Relaxed surfaces of MgSi10C10 (P3m1)

Miller indices refer to the conventional cell with roughly a = 3.1 Å, c = 27.4 Å. A slab's termination, or an adsorbate's site, needn't be the most stable one. Unless it was free, the lattice is the bulk crystal's, which may come from another functional.

A (0001) slab (10 C, 1 Mg and 10 Si atoms), relaxed in r2SCAN with the first 13 atoms held:
21
Lattice="3.0787 0 0 -1.5393 2.6662 0 0 0 39.2726" pbc="T T F"
Si 0 1.777 12.202
C 0 0 12.838
Si 0 0 14.717
C 1.539 0.889 15.353
Si 1.539 0.889 17.232
C 0 1.777 17.866
Si 0 1.777 19.751
C 1.539 0.889 20.392
Si 1.539 0.889 22.27
C 0 0 22.906
Si 0 0 24.785
C 0 1.777 25.422
Si 0 1.777 27.301
Si 0 0 7.249
C 1.539 0.889 7.776
Si 1.539 0.889 9.689
C 0 1.777 10.309
C 1.539 0.889 27.926
Si 1.539 0.889 29.817
C 0 1.777 30.482
Mg 0 0 32.169

A (0001) slab (20 C, 2 Mg and 20 Si atoms), relaxed in r2SCAN with the first 30 atoms held:
42
Lattice="3.0787 0 0 0 5.3325 0 0 0 41.9422" pbc="T T F"
Si 1.539 0.889 12.357
Si 0 3.555 12.357
C 0 1.777 12.992
C 1.539 4.444 12.992
Si 0 1.777 14.871
Si 1.539 4.444 14.871
C 0 0 15.507
C 1.539 2.666 15.507
Si 0 0 17.386
Si 1.539 2.666 17.386
C 1.539 0.889 18.023
C 0 3.555 18.023
Si 1.539 0.889 19.901
Si 0 3.555 19.901
C 0 1.777 20.536
C 1.539 4.444 20.536
Si 0 1.777 22.421
Si 1.539 4.444 22.421
C 1.539 0.889 23.061
C 0 3.555 23.061
Si 1.539 0.889 24.94
Si 0 3.555 24.94
C 0 0 25.576
C 1.539 2.666 25.576
Si 0 0 27.455
Si 1.539 2.666 27.455
C 0 1.777 28.091
C 1.539 4.444 28.091
Si 0 1.777 29.971
Si 1.539 4.444 29.971
Mg 0 3.646 7.887
Si 0 0.035 9.797
Si 1.539 2.641 9.877
C 1.539 0.884 10.476
C 0 3.563 10.468
C 1.539 0.892 30.621
C 0 3.552 30.553
Si 0 3.605 32.428
Si 1.539 0.845 32.556
C 1.539 4.415 33.078
C 0 1.816 33.151
Mg 1.539 2.741 34.422

A (11-21) slab (70 C, 7 Mg and 70 Si atoms), relaxed in r2SCAN with the first 56 atoms held:
147
Lattice="5.3325 0 0 2.6662 27.6651 0 0 0 24.989" pbc="T T F"
Si 3.555 5.13 10.523
C 1.777 5.763 10.558
Si 1.777 7.64 10.663
C 5.332 8.275 10.698
Si 5.332 10.151 10.803
C 3.555 10.786 10.838
Si 3.555 12.662 10.943
C 1.777 13.295 10.978
Si 1.777 15.178 11.083
C 3.555 15.817 11.119
Si 3.555 17.693 11.223
C 5.332 18.327 11.259
Si 5.332 20.204 11.363
C 7.11 20.839 11.399
Si 7.11 22.716 11.503
C 3.555 23.347 11.538
Si 3.555 25.228 11.643
C 7.11 25.909 11.681
Mg 5.332 27.52 11.771
Si 2.666 2.52 11.919
C 0.889 3.166 11.955
Si 0.889 5.044 12.06
C 4.444 5.677 12.095
Si 4.444 7.554 12.2
C 2.666 8.189 12.235
Si 2.666 10.065 12.34
C 6.221 10.7 12.375
Si 6.221 12.576 12.48
C 4.444 13.21 12.515
Si 4.444 15.092 12.62
C 6.221 15.731 12.656
Si 6.221 17.607 12.76
C 2.666 18.242 12.796
Si 2.666 20.118 12.9
C 4.444 20.753 12.936
Si 4.444 22.63 13.04
C 6.221 23.261 13.075
Si 6.221 25.142 13.18
C 4.444 25.824 13.218
Mg 2.666 27.434 13.308
Si 5.332 2.435 13.456
C 3.555 3.08 13.492
Si 3.555 4.958 13.597
C 1.777 5.592 13.632
Si 1.777 7.468 13.737
C 5.332 8.103 13.772
Si 5.332 9.98 13.877
C 3.555 10.615 13.912
Si 3.555 12.491 14.017
C 1.777 13.124 14.052
Si 1.777 15.006 14.157
C 3.555 15.646 14.193
Si 3.555 17.522 14.297
C 5.332 18.156 14.333
Si 5.332 20.033 14.437
C 7.11 20.668 14.473
Mg 7.99 27.586 7.224
C 3.594 3.413 7.347
C 1.815 5.943 7.498
Si 5.124 2.549 7.603
C 5.373 8.458 7.635
Si 3.388 5.147 7.687
Si 1.619 7.673 7.818
C 3.593 10.971 7.764
Si 5.171 10.186 7.964
C 1.839 13.529 7.975
C 3.551 16.045 8.032
Si 3.407 12.702 8.081
Si 1.978 15.255 8.247
C 5.318 18.546 8.198
C 7.09 21.058 8.329
Si 3.738 17.766 8.372
Si 5.512 20.272 8.527
C 3.48 23.659 8.542
Si 7.271 22.789 8.65
Mg 5.365 27.529 8.58
Si 3.418 25.441 8.694
C 7.121 26.304 8.719
Si 2.665 2.672 8.794
C 0.905 3.326 8.857
Si 0.894 5.203 8.93
C 4.472 5.853 9.003
Si 4.457 7.729 9.071
C 2.699 8.377 9.138
Si 2.678 10.251 9.21
C 6.252 10.899 9.278
Si 6.229 12.775 9.37
C 4.471 13.404 9.418
Si 4.438 15.289 9.48
C 6.203 15.923 9.566
Si 6.22 17.801 9.631
C 2.648 18.447 9.699
Si 2.665 20.322 9.772
C 4.421 20.98 9.833
Si 4.43 22.862 9.92
C 6.193 23.493 9.968
Si 6.231 25.376 10.079
C 4.463 26.048 10.178
Mg 2.698 27.605 10.274
Si 5.313 2.57 10.408
C 3.54 3.252 10.408
Si 7.126 22.56 14.574
C 3.569 23.184 14.603
Si 3.535 25.089 14.719
C 7.101 25.757 14.711
Si 2.691 2.32 15.036
C 0.928 3.023 15.043
Mg 5.446 27.267 15.026
Si 0.898 4.876 15.183
C 4.471 5.523 15.181
Si 4.453 7.389 15.329
C 2.696 8.039 15.333
Si 2.675 9.906 15.472
C 6.249 10.556 15.474
Si 6.226 12.43 15.593
C 4.468 13.059 15.614
C 6.2 15.575 15.746
Si 4.435 14.939 15.764
Si 6.218 17.45 15.892
C 2.646 18.094 15.891
Si 2.665 19.966 16.026
C 4.425 20.614 16.023
Si 4.467 22.491 16.15
Si 5.18 2.121 16.233
C 6.218 23.144 16.174
Si 6.258 25.057 16.348
C 4.46 25.687 16.283
Si 3.388 4.686 16.418
C 3.626 2.937 16.548
Si 1.616 7.197 16.571
C 1.811 5.445 16.698
Si 5.167 9.706 16.703
C 5.368 7.954 16.836
Si 3.403 12.216 16.867
C 3.588 10.461 16.988
Si 1.974 14.768 16.985
Mg 2.963 27.339 16.961
C 1.834 13.022 17.064
Si 3.735 17.274 17.139
C 3.547 15.525 17.285
Si 5.51 19.776 17.256
C 5.315 18.024 17.398
Si 7.29 22.279 17.411
C 7.089 20.525 17.539
Si 3.375 24.788 17.506
C 3.547 23.037 17.641
C 7.227 25.708 17.721

A (10-11) slab (40 C, 4 Mg and 40 Si atoms), relaxed in r2SCAN with the first 38 atoms held:
84
Lattice="3.0787 0 0 1.5393 27.7506 0 0 0 26.9685" pbc="T T F"
C 3.079 7.908 11.1
Si 1.539 17.382 11.122
Si 3.079 9.778 11.281
C 1.539 5.318 11.743
C 1.539 23.018 11.666
Si 1.539 24.894 11.847
Si 1.539 7.189 11.924
C 3.079 17.929 12.067
Si 3.079 19.8 12.248
C 3.079 2.729 12.386
C 1.539 12.828 12.468
Si 3.079 4.601 12.567
Si 1.539 14.704 12.649
Mg 3.079 27.093 12.952
C 3.079 10.24 13.111
Si 1.539 2 13.208
C 1.539 20.348 13.194
Si 3.079 12.111 13.291
Si 1.539 22.219 13.374
C 3.079 15.256 13.595
C 1.539 25.403 13.682
C 1.539 7.651 13.754
Si 3.079 17.126 13.776
Si 1.539 9.522 13.934
C 3.079 22.762 14.32
C 3.079 5.062 14.397
Si 3.079 24.638 14.501
Si 3.079 6.933 14.577
C 1.539 17.673 14.721
Si 1.539 19.544 14.902
C 1.539 2.473 15.04
C 3.079 12.571 15.122
Si 1.539 4.345 15.221
Si 3.079 14.448 15.303
Mg 1.539 26.837 15.606
C 1.539 9.984 15.765
C 3.079 20.092 15.848
Si 3.079 1.744 15.862
C 1.539 13.363 7.292
Si 1.539 15.058 7.503
Si 3.079 12.569 7.887
C 3.079 10.76 7.953
C 3.079 15.834 8.166
C 1.539 8.169 8.635
Si 1.539 9.997 8.552
Si 3.079 17.58 8.673
C 3.079 5.556 9.22
Si 3.079 7.378 9.197
C 1.539 18.219 9.373
Si 1.539 20.174 9.353
Si 1.539 4.79 9.794
C 3.079 13.069 9.815
C 1.539 2.951 9.971
Si 3.079 14.909 10.004
Mg 1.539 27.044 10.257
Si 3.079 2.149 10.527
C 1.539 10.492 10.488
C 3.079 20.606 10.465
Si 1.539 12.35 10.619
C 1.539 15.517 10.897
Si 3.079 22.298 11.009
C 3.079 25.704 11.137
Si 1.539 11.841 15.752
C 1.539 14.931 16.128
Si 3.079 21.94 16.058
C 3.079 25.186 16.352
C 3.079 7.434 16.487
Si 1.539 16.727 16.513
Si 3.079 9.351 16.711
Si 1.539 6.572 16.905
C 1.539 22.507 16.958
C 1.539 4.792 17.149
Si 1.539 24.359 17.129
C 3.079 17.434 17.19
Si 3.079 19.222 17.613
C 3.079 2.225 17.767
Si 1.539 1.217 18.047
Si 3.079 4.065 17.998
C 1.539 19.869 18.345
Mg 3.079 26.428 18.493
Si 1.539 21.64 18.781
C 1.539 24.926 19.017
C 3.079 22.289 19.524
Si 3.079 24.003 19.562
